Relaxed structures from a DFT study of interstitial H in amorphous In-Ga-Zn oxide (In:Ga:Zn = 1:4:1)

They can include metastable forms and reference structures, such as a clean host or a free molecule. Learned potentials proposed many of the starting structures, and made any amorphous part.

A periodic cell (Ga48HIn12O102Zn12, charge +1), relaxed in r2SCAN:
175
Lattice="12.8 0 0 0 12.8 0 0 0 12.8" pbc="T T T"
O 7.449 4.6 0.206
O 5.433 0.122 0.32
Zn 11.946 5.693 0.283
O 8.47 9.974 0.335
O 11.081 10.761 0.302
O 12.769 3.887 0.417
O 4.896 3.955 0.423
O 2.685 5.97 0.371
O 11.724 1.25 0.544
Ga 5.327 2.035 0.593
O 9.564 2.996 0.639
In 6.955 11.423 0.649
Ga 1.592 10.706 0.666
Zn 1.688 7.633 0.875
Ga 2.642 0.842 1.177
O 10.321 5.592 1.25
Zn 8.687 1.425 1.346
Zn 1.449 4.657 1.344
O 10.785 8.379 1.319
Ga 4.298 8.859 1.353
O 7.88 6.869 1.487
Ga 9.831 10.016 1.622
O 2.858 11.886 1.605
O 2.531 9.214 1.683
O 6.798 2.22 1.755
In 4.222 5.408 1.787
O 0.361 6.476 1.788
O 5.715 10.002 1.789
O 4.066 1.698 2.038
Ga 7.072 4.125 1.982
O 4.96 7.296 2.029
O 1.442 1.893 2.101
Ga 10.081 4.003 2.089
Ga 9.591 7.159 2.091
Ga 12.429 1.778 2.174
O 0.538 11.104 2.394
Zn 6.759 8.016 2.492
O 7.178 12.087 2.638
O 2.618 4.437 2.91
O 8.787 8.879 2.916
O 10.114 11.328 2.934
O 11.479 3.188 3.057
O 8.547 4.128 3.115
O 5.693 4.636 3.107
In 5.69 0.933 3.244
O 9.353 1.205 3.15
Ga 2.143 11.519 3.27
Ga 12.385 7.017 3.363
Ga 11.874 11.476 3.444
O 12.117 0.602 3.609
Ga 6.095 10.647 3.609
O 10.553 6.671 3.706
In 2.674 2.409 3.897
O 0.124 8.667 3.941
Ga 8.53 12.448 3.953
O 4.937 11.989 4.133
O 6.196 8.849 4.16
Ga 10.671 1.323 4.449
Zn 12.455 4.15 4.434
O 3.124 7.372 4.437
O 2.834 10.266 4.398
O 2.198 0.179 4.498
Zn 8.255 2.845 4.518
Zn 2.337 5.609 4.515
Ga 1.904 8.714 4.572
O 7.264 1.131 4.657
O 4.675 2.358 4.652
O 0.386 5.92 4.68
Ga 8.776 9.381 4.672
Ga 5.236 4.269 4.892
O 7.708 10.932 4.87
O 1.011 2.927 5.075
O 12.603 11.197 5.136
O 10.453 9.794 5.284
In 4.965 7.821 5.438
Ga 9.925 6.707 5.457
O 9.83 12.717 5.5
O 9.967 2.499 5.676
O 3.535 4.573 5.707
O 5.919 5.962 5.651
O 8.46 7.809 5.701
Ga 12.17 9.273 5.696
O 6.801 3.563 5.809
Ga 0.883 12.571 5.785
In 3.772 11.565 5.858
O 9.164 5.144 6.103
In 6.027 1.592 6.347
O 11.388 7.428 6.336
O 1.1 8.771 6.293
O 5.374 10.267 6.365
O 11.953 4.42 6.471
Ga 7.342 5.207 6.546
Ga 0.346 2.825 6.838
Ga 12.682 6.169 6.798
Zn 10.272 11.094 6.777
O 0.035 0.969 6.864
Ga 7.027 11.13 6.86
O 4.403 0.411 6.995
Ga 9.122 0.902 6.999
O 1.93 11.549 6.952
O 7.434 0.114 7.137
Ga 10.141 3.769 7.104
O 3.807 8.326 7.146
O 1.704 6.237 7.206
O 8.56 10.119 7.3
Ga 2.963 4.846 7.446
Ga 8.054 8.369 7.477
Ga 2.097 8.012 7.673
O 11.893 10.077 7.669
O 6.338 7.891 7.83
O 8.776 2.497 7.931
O 1.736 3.468 7.915
Ga 5.13 9.324 8.097
Ga 0.862 10.707 8.194
O 10.184 12.658 8.232
O 11.665 2.675 8.294
O 5.828 2.218 8.426
O 7.34 5.356 8.381
O 10.217 4.901 8.639
O 9.207 7.545 8.627
O 6.258 10.758 8.594
Ga 4.438 0.967 8.724
O 12.481 7.02 8.654
O 3.977 5.349 8.84
In 11.045 8.479 8.78
Zn 5.665 6.235 8.917
In 12.084 0.716 8.999
O 1.677 9.268 8.987
Ga 7.467 2.284 9.292
Ga 8.822 5.865 9.373
O 0.614 12.013 9.45
O 2.947 1.654 9.56
Ga 11.434 3.973 9.602
Ga 1.539 3.164 9.757
O 4.552 8.856 9.794
O 7.819 0.585 10.036
O 0.292 4.625 10.006
Ga 6.678 11.791 10.015
Ga 9.436 12.434 9.979
O 4.986 12.688 10.108
Ga 0.447 6.452 10.229
O 8.43 10.957 10.303
O 2.155 7.057 10.433
O 0.371 1.931 10.626
O 7.728 3.464 10.675
O 10.463 9.084 10.723
O 10.965 0.103 10.842
In 2.679 9.09 10.872
O 5.617 5.758 10.985
Zn 1.653 12.617 10.959
Ga 3.685 2.303 11.135
O 2.676 3.81 11.095
O 10.718 3.362 11.152
In 3.533 5.72 11.159
O 9.044 5.78 11.184
O 7.369 8.239 11.237
Ga 5.685 8.97 11.241
Ga 8.762 9.503 11.359
O 5.47 2.353 11.457
O 5.973 10.817 11.582
O 2.927 11.06 11.635
Ga 6.172 4.126 11.686
O 12.215 6.901 11.658
Ga 4.424 12.108 11.804
Ga 9.07 4.007 11.929
H 8.069 0.567 12.002
Ga 12.132 2.589 12.085
O 2.997 0.927 12.17
O 4.28 8.483 12.321
In 11.776 8.865 12.335
Zn 7.721 6.639 12.392
O 1.039 9.171 12.398
Ga 11.677 12.345 12.488
O 0.69 12.119 12.566
O 8.408 0.108 12.79

A periodic cell (Ga48HIn12O102Zn12, charge +1), relaxed in HSE06:
175
Lattice="12.8 0 0 0 12.8 0 0 0 12.8" pbc="T T T"
O 7.462 4.597 0.204
O 5.409 0.107 0.309
Zn 11.941 5.695 0.291
O 8.47 10.012 0.343
O 11.089 10.764 0.307
O 12.779 3.893 0.4
O 2.709 5.961 0.366
O 11.751 1.25 0.53
O 4.95 3.954 0.481
Ga 5.314 2.015 0.6
O 9.566 2.99 0.624
Ga 1.524 10.673 0.749
In 6.935 11.43 0.66
Zn 1.694 7.619 0.858
Ga 2.636 0.816 1.164
Zn 8.667 1.434 1.341
Zn 1.457 4.668 1.33
O 10.32 5.595 1.263
O 10.772 8.389 1.311
Ga 4.291 8.868 1.357
O 7.889 6.896 1.478
Ga 9.829 10.024 1.625
O 2.827 11.864 1.608
O 2.522 9.193 1.7
O 6.778 2.201 1.763
In 4.227 5.413 1.793
O 0.362 6.481 1.787
O 5.709 10.004 1.797
O 4.057 1.667 2.034
Ga 7.036 4.104 1.966
O 4.952 7.3 2.015
O 1.441 1.865 2.104
Ga 10.063 4 2.075
Ga 9.592 7.167 2.094
Ga 12.427 1.778 2.171
O 0.532 11.09 2.44
Zn 6.751 8.022 2.491
O 7.152 12.091 2.645
O 2.626 4.432 2.9
O 8.79 8.883 2.922
O 10.115 11.317 2.948
O 11.474 3.191 3.033
O 9.332 1.189 3.146
O 8.524 4.104 3.085
O 5.691 4.651 3.118
In 5.671 0.93 3.258
Ga 2.147 11.536 3.292
Ga 12.391 7.009 3.368
Ga 11.862 11.481 3.478
O 12.092 0.606 3.6
Ga 6.085 10.646 3.617
O 10.556 6.683 3.704
In 2.666 2.408 3.882
O 0.129 8.655 3.954
Ga 8.502 12.454 3.958
O 4.928 11.988 4.141
O 6.164 8.851 4.164
Ga 10.646 1.32 4.436
Zn 12.448 4.133 4.435
O 3.115 7.375 4.444
O 2.828 10.28 4.413
O 2.188 0.187 4.507
Zn 8.248 2.852 4.517
Zn 2.332 5.605 4.505
O 4.658 2.367 4.643
Ga 1.907 8.725 4.566
O 7.245 1.136 4.656
O 0.384 5.902 4.666
Ga 8.796 9.395 4.67
Ga 5.231 4.271 4.893
O 7.706 10.928 4.863
O 1.019 2.927 5.073
O 12.595 11.212 5.163
O 10.469 9.797 5.287
In 4.957 7.798 5.424
Ga 9.93 6.712 5.451
O 9.815 12.73 5.504
O 9.975 2.519 5.649
O 3.54 4.597 5.714
O 5.925 5.964 5.653
O 8.48 7.824 5.698
Ga 12.175 9.255 5.704
O 6.79 3.564 5.808
Ga 0.896 12.567 5.807
In 3.782 11.567 5.873
O 9.165 5.153 6.101
In 6.029 1.596 6.343
O 11.405 7.419 6.318
O 1.114 8.792 6.291
O 5.375 10.29 6.389
O 11.964 4.418 6.478
Ga 7.344 5.204 6.542
Ga 0.36 2.827 6.835
Ga 12.674 6.165 6.819
Zn 10.286 11.091 6.779
O 0.072 0.975 6.887
Ga 7.029 11.13 6.869
O 4.411 0.423 6.989
Ga 9.119 0.887 7.011
O 1.944 11.543 6.963
O 7.431 0.113 7.128
Ga 10.148 3.764 7.091
O 3.834 8.317 7.136
O 1.692 6.255 7.215
O 8.564 10.123 7.286
Ga 2.955 4.863 7.443
Ga 8.069 8.374 7.471
Ga 2.12 8.026 7.649
O 11.896 10.055 7.686
O 6.364 7.892 7.841
O 8.784 2.489 7.916
O 1.733 3.488 7.915
Ga 5.153 9.312 8.099
Ga 0.867 10.693 8.194
O 10.2 12.661 8.234
O 11.666 2.668 8.284
O 5.848 2.22 8.411
O 7.349 5.361 8.373
O 10.217 4.882 8.63
O 9.227 7.549 8.616
O 6.281 10.743 8.606
Ga 4.453 0.984 8.715
O 12.455 7.019 8.668
O 3.961 5.375 8.835
In 11.047 8.489 8.816
Zn 5.671 6.222 8.924
In 12.099 0.723 9
O 1.693 9.257 8.979
Ga 7.48 2.28 9.282
Ga 8.837 5.867 9.352
O 0.6 12.004 9.438
O 2.968 1.68 9.538
Ga 11.439 3.961 9.592
Ga 1.538 3.176 9.752
O 4.563 8.844 9.793
O 7.843 0.584 10.023
O 0.287 4.636 9.994
Ga 6.704 11.794 10.007
Ga 9.456 12.436 9.978
O 5.026 12.713 10.091
Ga 0.438 6.458 10.235
O 8.453 10.962 10.302
O 2.14 7.064 10.477
O 0.357 1.956 10.603
O 7.71 3.438 10.684
O 10.459 9.081 10.745
O 10.981 0.097 10.842
In 2.689 9.093 10.87
O 5.588 5.73 10.989
Zn 1.657 12.527 10.963
Ga 3.662 2.289 11.133
O 10.721 3.367 11.144
O 2.674 3.809 11.093
In 3.519 5.712 11.139
O 9.033 5.761 11.162
Ga 5.688 8.986 11.239
O 7.37 8.256 11.261
Ga 8.758 9.521 11.376
O 5.434 2.365 11.487
O 2.961 11.071 11.529
O 5.992 10.828 11.57
Ga 6.167 4.12 11.706
O 12.216 6.912 11.668
Ga 4.441 12.107 11.762
Ga 9.061 3.992 11.911
H 8.049 0.564 11.993
Ga 12.134 2.598 12.077
O 2.978 0.919 12.162
O 4.278 8.532 12.323
In 11.774 8.865 12.346
Zn 7.746 6.638 12.39
O 1.035 9.18 12.413
Ga 11.688 12.344 12.487
O 0.694 12.082 12.584
O 8.369 0.116 12.789

A periodic cell (Ga48HIn12O102Zn12, charge -1), relaxed in r2SCAN:
175
Lattice="12.8 0 0 0 12.8 0 0 0 12.8" pbc="T T T"
O 8.5 0.039 0.03
O 7.455 4.574 0.14
O 5.403 0.146 0.275
O 0.145 3.817 0.346
O 2.711 5.95 0.328
O 11.027 10.726 0.312
O 3.378 2.763 0.441
Zn 12.178 5.617 0.422
O 8.408 9.923 0.416
H 5.126 4.681 0.463
Ga 1.766 10.7 0.519
O 11.826 1.216 0.578
O 9.583 2.978 0.618
In 6.954 11.481 0.64
Ga 5.209 1.976 0.689
Zn 1.736 7.604 0.892
Zn 1.948 4.086 0.984
Ga 2.733 0.961 1.103
O 10.386 5.554 1.195
Zn 8.633 1.431 1.29
O 10.731 8.372 1.341
Ga 4.352 8.893 1.349
O 7.877 6.791 1.524
O 2.582 9.242 1.633
O 2.806 11.962 1.567
O 6.725 2.318 1.719
Ga 9.797 10.005 1.659
In 4.265 5.531 1.799
O 0.341 6.643 1.803
O 5.739 10.056 1.819
Ga 7.103 4.207 1.961
Ga 10.118 3.977 2.068
Ga 9.616 7.085 2.079
Ga 12.477 1.755 2.22
O 1.472 1.852 2.157
O 4.974 7.399 2.204
O 4.117 1.456 2.334
O 0.489 11.156 2.413
Zn 6.827 8.057 2.543
O 7.182 12.151 2.646
O 2.732 4.411 2.864
O 11.55 3.219 2.983
O 8.763 8.848 2.966
O 10.096 11.312 2.979
O 9.358 1.228 3.087
O 8.578 4.156 3.075
O 5.725 4.656 3.108
Ga 2.105 11.586 3.223
In 5.793 0.951 3.364
Ga 12.4 7.055 3.389
Ga 11.863 11.478 3.5
Ga 6.114 10.672 3.643
O 12.101 0.61 3.657
O 10.566 6.651 3.698
In 2.746 2.378 3.9
Ga 8.575 12.464 3.929
O 0.103 8.712 3.983
O 6.215 8.888 4.233
O 5.026 12.011 4.261
Ga 10.641 1.369 4.434
Zn 12.456 4.148 4.427
Zn 2.311 5.588 4.399
O 3.065 7.393 4.411
O 2.825 10.33 4.365
O 2.21 0.183 4.538
Zn 8.306 2.933 4.557
Ga 1.898 8.781 4.562
O 7.344 1.199 4.725
O 0.386 5.919 4.671
Ga 8.774 9.395 4.721
O 4.721 2.416 4.766
Ga 5.26 4.301 4.897
O 7.719 10.958 4.863
O 1.06 2.957 5.042
O 12.568 11.216 5.209
O 10.463 9.801 5.312
In 4.914 7.796 5.374
O 9.779 0.011 5.465
O 10.121 2.758 5.46
Ga 9.957 6.709 5.451
O 5.957 6 5.624
O 3.556 4.687 5.67
O 8.482 7.786 5.707
Ga 12.179 9.261 5.745
O 6.84 3.614 5.822
Ga 0.874 12.586 5.802
In 3.752 11.639 5.881
O 9.199 5.171 6.126
O 11.423 7.422 6.325
O 1.142 8.812 6.303
In 6.039 1.638 6.387
O 12.019 4.424 6.525
Ga 7.38 5.256 6.531
O 5.319 10.319 6.462
Ga 0.39 2.82 6.8
Zn 10.33 11.073 6.817
O 0.055 0.999 6.864
Ga 12.685 6.167 6.857
Ga 7.007 11.089 6.888
O 1.928 11.569 6.978
O 4.384 0.487 7.055
Ga 9.074 0.716 7.099
Ga 10.186 3.726 7.072
O 3.842 8.268 7.143
O 7.345 0.067 7.186
O 1.695 6.262 7.246
O 8.562 10.084 7.225
Ga 2.979 4.888 7.407
Ga 8.073 8.351 7.48
Ga 2.122 8.028 7.672
O 11.929 10.007 7.704
O 8.791 2.43 7.79
O 1.791 3.465 7.848
O 6.362 7.875 7.822
Ga 5.142 9.291 8.11
O 10.252 12.54 8.098
Ga 0.864 10.716 8.21
O 11.614 2.633 8.288
O 7.363 5.357 8.369
O 5.869 2.286 8.453
O 10.19 4.843 8.635
O 9.231 7.542 8.636
O 12.45 7.015 8.699
O 6.399 10.6 8.674
Ga 4.46 1.058 8.791
O 4.014 5.384 8.785
Zn 5.682 6.264 8.842
In 11.049 8.497 8.878
In 11.881 0.646 8.997
O 1.731 9.297 8.981
Ga 7.546 2.271 9.221
Ga 8.841 5.857 9.364
O 0.529 12.035 9.428
O 3.012 1.777 9.638
Ga 11.434 3.937 9.582
Ga 1.582 3.172 9.682
O 4.567 8.802 9.806
O 0.288 4.601 9.898
O 7.795 0.621 10.011
Ga 6.736 11.783 9.992
O 5.016 12.642 10.052
Ga 0.443 6.404 10.256
O 2.158 7.032 10.367
O 8.469 11.071 10.525
O 0.414 1.906 10.599
O 7.861 3.472 10.581
O 10.455 9.02 10.814
Zn 1.507 0.018 10.878
O 5.691 5.763 10.902
In 2.688 9.014 10.871
O 10.92 0.202 10.998
O 2.647 3.963 10.969
In 3.606 5.79 11.132
Ga 9.122 12.711 11.11
O 10.772 3.352 11.166
O 9.058 5.793 11.18
O 7.395 8.242 11.248
Ga 5.709 8.982 11.248
Ga 3.548 2.404 11.373
Ga 8.769 9.522 11.431
Ga 6.344 4.148 11.482
O 5.403 2.587 11.643
O 5.965 10.817 11.592
O 12.236 6.816 11.707
Ga 4.391 12.098 11.745
O 3.042 10.841 11.781
Ga 9.158 4.039 11.937
O 2.982 0.664 11.998
Ga 12.181 2.537 12.078
Zn 7.737 6.657 12.399
O 4.385 8.332 12.35
In 11.806 8.793 12.408
O 1.057 9.098 12.381
O 0.688 11.969 12.424
Ga 11.728 12.293 12.568

A periodic cell (Ga48HIn12O102Zn12, charge -1), relaxed in HSE06:
175
Lattice="12.8 0 0 0 12.8 0 0 0 12.8" pbc="T T T"
O 8.468 0.056 0.018
O 7.456 4.569 0.132
O 5.382 0.145 0.275
O 0.158 3.83 0.335
O 2.747 5.942 0.328
O 11.028 10.734 0.322
O 3.374 2.742 0.436
Zn 12.17 5.624 0.43
O 8.405 9.959 0.429
H 5.162 4.61 0.544
Ga 1.792 10.695 0.487
O 11.847 1.217 0.566
O 9.579 2.978 0.606
In 6.941 11.493 0.646
Ga 5.196 1.975 0.689
Zn 1.752 7.605 0.868
Zn 1.964 4.087 0.974
Ga 2.73 0.956 1.1
O 10.39 5.555 1.217
Zn 8.608 1.444 1.285
O 10.709 8.384 1.334
Ga 4.363 8.897 1.338
O 7.887 6.803 1.519
O 2.594 9.248 1.603
O 2.778 11.963 1.564
O 6.702 2.318 1.72
Ga 9.792 10.015 1.667
In 4.279 5.529 1.808
O 0.329 6.694 1.776
O 5.742 10.058 1.824
Ga 7.079 4.2 1.953
Ga 10.105 3.972 2.059
Ga 9.617 7.091 2.084
Ga 12.474 1.744 2.22
O 1.468 1.843 2.158
O 4.975 7.397 2.183
O 4.109 1.448 2.338
O 0.465 11.158 2.449
Zn 6.829 8.06 2.547
O 7.162 12.16 2.646
O 2.752 4.407 2.858
O 11.542 3.21 2.965
O 8.758 8.85 2.976
O 10.088 11.305 2.999
O 9.336 1.22 3.08
O 8.562 4.138 3.054
O 5.737 4.677 3.132
Ga 2.083 11.59 3.222
In 5.777 0.944 3.366
Ga 12.407 7.05 3.384
Ga 11.849 11.486 3.532
Ga 6.107 10.668 3.646
O 12.077 0.618 3.657
O 10.568 6.672 3.699
In 2.745 2.375 3.887
Ga 8.559 12.462 3.924
O 0.11 8.699 4.001
O 6.182 8.886 4.237
O 5.024 12.008 4.265
Ga 10.614 1.373 4.418
Zn 12.457 4.129 4.419
Zn 2.306 5.583 4.393
O 3.059 7.398 4.413
O 2.815 10.341 4.359
O 2.197 0.18 4.539
Zn 8.293 2.938 4.555
O 0.387 5.886 4.61
Ga 1.9 8.791 4.559
O 7.32 1.209 4.717
Ga 8.784 9.4 4.725
O 4.705 2.426 4.767
O 7.713 10.949 4.849
Ga 5.256 4.303 4.906
O 1.074 2.956 5.039
O 12.54 11.232 5.247
O 10.475 9.782 5.319
O 10.125 2.771 5.445
Ga 9.968 6.712 5.45
In 4.905 7.769 5.357
O 9.758 0.023 5.454
O 5.961 6.001 5.643
O 3.56 4.715 5.682
O 8.498 7.791 5.713
O 6.833 3.616 5.828
Ga 12.184 9.236 5.754
Ga 0.88 12.583 5.815
In 3.751 11.643 5.876
O 9.207 5.176 6.129
O 11.449 7.398 6.315
O 1.158 8.843 6.303
In 6.031 1.637 6.378
O 12.037 4.418 6.546
Ga 7.388 5.252 6.531
O 5.312 10.344 6.485
Ga 0.414 2.822 6.793
Zn 10.35 11.064 6.81
O 0.089 1.009 6.88
Ga 7.005 11.093 6.892
O 4.385 0.492 7.046
Ga 12.654 6.152 6.953
O 1.937 11.564 6.98
Ga 9.071 0.705 7.094
Ga 10.193 3.714 7.068
O 3.87 8.254 7.132
O 7.342 0.07 7.168
O 8.557 10.088 7.202
O 1.673 6.281 7.26
Ga 2.968 4.909 7.408
Ga 8.088 8.356 7.481
Ga 2.147 8.043 7.642
O 11.933 9.98 7.727
O 8.8 2.418 7.783
O 1.794 3.482 7.854
O 6.387 7.882 7.854
Ga 5.162 9.29 8.106
O 10.269 12.541 8.074
Ga 0.871 10.705 8.206
O 11.608 2.618 8.294
O 5.879 2.274 8.44
O 7.378 5.367 8.365
O 10.199 4.83 8.63
O 9.253 7.552 8.634
O 12.41 7.004 8.738
O 6.418 10.6 8.677
Ga 4.465 1.056 8.781
O 4.001 5.41 8.782
Zn 5.691 6.254 8.846
In 11.05 8.515 8.929
In 11.88 0.639 8.988
O 1.744 9.284 8.97
Ga 7.553 2.256 9.208
Ga 8.862 5.863 9.347
O 0.526 12.034 9.409
O 3.025 1.784 9.629
Ga 11.439 3.921 9.579
Ga 1.583 3.17 9.681
O 4.572 8.827 9.801
O 0.287 4.603 9.891
O 7.809 0.61 9.994
Ga 6.744 11.783 9.992
O 5.026 12.647 10.044
Ga 0.438 6.4 10.28
O 2.149 7.029 10.408
O 8.474 11.07 10.535
O 0.417 1.911 10.597
O 7.856 3.444 10.579
O 10.456 9.027 10.847
Zn 1.493 0.014 10.875
O 5.667 5.731 10.912
In 2.699 9.011 10.859
O 10.916 0.191 10.995
O 2.648 3.951 10.968
In 3.595 5.771 11.118
Ga 9.119 12.709 11.117
O 10.782 3.355 11.168
O 9.046 5.773 11.162
Ga 5.714 8.999 11.241
O 7.397 8.257 11.272
Ga 3.546 2.392 11.368
Ga 6.353 4.132 11.478
Ga 8.768 9.535 11.456
O 5.971 10.831 11.591
O 5.392 2.591 11.651
O 12.23 6.83 11.716
Ga 4.393 12.105 11.729
O 3.048 10.841 11.756
Ga 9.152 4.024 11.92
O 2.976 0.659 11.989
Ga 12.192 2.546 12.079
O 4.391 8.359 12.34
Zn 7.752 6.653 12.397
In 11.813 8.8 12.434
O 1.059 9.103 12.361
O 0.686 11.952 12.415
Ga 11.732 12.292 12.563

A periodic cell (Ga48In12O102Zn12), relaxed in r2SCAN:
174
Lattice="12.8 0 0 0 12.8 0 0 0 12.8" pbc="T T T"
O 8.511 0.013 0.023
O 5.403 0.123 0.27
O 0.212 3.799 0.322
O 2.815 5.956 0.271
O 11.111 10.727 0.32
O 6.567 4.797 0.351
Zn 12.227 5.59 0.426
O 8.437 9.921 0.404
O 3.902 3.414 0.465
O 11.696 1.295 0.553
O 9.135 3.21 0.639
In 6.948 11.443 0.641
Ga 5.197 1.97 0.656
Ga 1.483 10.61 0.835
Zn 1.799 7.523 0.919
Zn 1.997 4.034 0.971
Ga 2.625 0.697 1.179
O 10.441 5.557 1.179
Zn 8.583 1.412 1.27
O 10.784 8.381 1.36
Ga 4.317 8.856 1.392
In 4.345 5.345 1.627
O 7.94 6.726 1.556
Ga 9.82 10.006 1.645
O 2.842 11.748 1.637
O 6.696 2.235 1.743
O 0.384 6.588 1.817
O 2.534 9.12 1.771
O 5.706 10.028 1.818
O 5.051 7.264 1.941
Ga 7.1 4.106 1.997
O 1.455 1.846 2.052
Ga 10.05 4.029 2.067
Ga 9.654 7.094 2.065
O 4.019 1.441 2.202
Ga 12.443 1.782 2.178
O 0.521 11.072 2.492
Zn 6.821 7.95 2.555
O 7.141 12.118 2.64
O 2.704 4.376 2.843
O 11.502 3.235 2.925
O 8.771 8.838 2.942
O 10.094 11.318 2.955
O 9.315 1.243 3.068
O 8.546 4.168 3.131
O 5.654 4.571 3.072
In 5.694 0.902 3.318
Ga 2.16 11.502 3.344
Ga 12.41 7.026 3.385
Ga 11.837 11.469 3.527
O 12.076 0.603 3.592
Ga 6.08 10.62 3.632
O 10.575 6.609 3.689
In 2.692 2.392 3.868
Ga 8.506 12.473 3.932
O 0.116 8.677 3.991
O 6.136 8.817 4.179
O 4.958 11.96 4.233
Zn 2.317 5.577 4.336
Ga 10.62 1.35 4.402
Zn 12.397 4.138 4.42
O 3.107 7.349 4.417
O 2.196 0.171 4.537
O 2.837 10.26 4.482
Zn 8.288 2.863 4.55
Ga 1.906 8.7 4.598
O 7.281 1.145 4.685
O 4.673 2.35 4.702
O 0.384 5.893 4.683
Ga 8.805 9.392 4.688
Ga 5.207 4.25 4.866
O 7.689 10.913 4.851
O 0.966 2.895 5.004
O 12.595 11.212 5.201
O 10.484 9.829 5.277
O 9.747 0.007 5.44
O 10.118 2.743 5.444
Ga 9.928 6.669 5.43
In 4.926 7.765 5.449
O 3.499 4.603 5.64
O 5.919 5.93 5.622
O 8.476 7.783 5.665
Ga 12.177 9.235 5.744
O 6.799 3.556 5.783
Ga 0.886 12.574 5.832
In 3.768 11.608 5.945
O 9.165 5.152 6.155
O 11.378 7.411 6.311
O 1.111 8.737 6.321
In 6.024 1.594 6.364
O 11.979 4.42 6.53
Ga 7.337 5.179 6.532
O 5.334 10.283 6.459
Ga 0.339 2.798 6.787
Ga 12.669 6.168 6.816
Zn 10.335 11.062 6.815
O 0.059 0.969 6.901
Ga 7.025 11.049 6.878
O 1.921 11.555 7.013
O 4.37 0.488 7.072
Ga 9.074 0.698 7.106
Ga 10.156 3.707 7.081
O 7.345 0.034 7.176
O 3.8 8.272 7.168
O 8.579 10.046 7.22
O 1.663 6.232 7.271
Ga 2.92 4.84 7.368
Ga 8.05 8.315 7.438
O 6.323 7.838 7.74
Ga 2.09 7.999 7.723
O 11.911 9.994 7.697
O 8.767 2.418 7.781
O 1.77 3.398 7.826
Ga 5.128 9.269 8.121
O 10.272 12.534 8.084
Ga 0.837 10.715 8.243
O 11.573 2.615 8.27
O 5.883 2.301 8.422
O 7.308 5.31 8.374
O 10.116 4.797 8.704
O 12.392 7.001 8.681
O 9.165 7.522 8.654
O 6.411 10.552 8.671
Ga 4.472 1.099 8.803
O 3.947 5.351 8.754
Zn 5.627 6.237 8.801
In 10.996 8.486 8.851
In 11.906 0.625 9.017
O 1.683 9.288 9
Ga 7.537 2.243 9.227
Ga 8.765 5.848 9.382
O 0.504 11.984 9.511
Ga 11.451 3.925 9.555
O 3.048 1.781 9.705
Ga 1.584 3.103 9.661
O 4.546 8.749 9.8
O 0.295 4.593 9.858
O 7.859 0.593 9.977
Ga 6.775 11.771 9.953
O 5.106 12.695 10.023
Ga 0.413 6.403 10.22
O 2.101 7.102 10.36
O 0.393 1.875 10.546
O 8.477 11.023 10.515
O 7.832 3.425 10.646
O 5.603 5.716 10.838
O 10.413 8.952 10.815
In 2.653 9.127 10.89
O 10.934 0.162 10.995
O 2.538 3.95 11.008
In 3.518 5.781 10.994
Zn 1.635 12.602 10.966
Ga 9.141 12.655 11.11
O 10.824 3.348 11.187
O 8.859 5.753 11.238
Ga 5.655 9.008 11.247
O 7.31 8.209 11.315
Ga 3.589 2.523 11.423
Ga 6.267 4.106 11.44
Ga 8.724 9.46 11.425
O 2.964 11.139 11.387
O 5.449 2.466 11.515
O 5.972 10.832 11.567
O 12.254 6.799 11.713
Ga 4.457 12.143 11.682
Ga 9.224 4.018 11.802
Ga 12.279 2.525 12.042
O 2.977 0.924 12.188
O 4.239 8.577 12.343
In 11.791 8.761 12.382
O 1.047 9.177 12.443
Zn 7.498 6.603 12.485
Ga 11.742 12.332 12.577
O 0.753 12.124 12.679
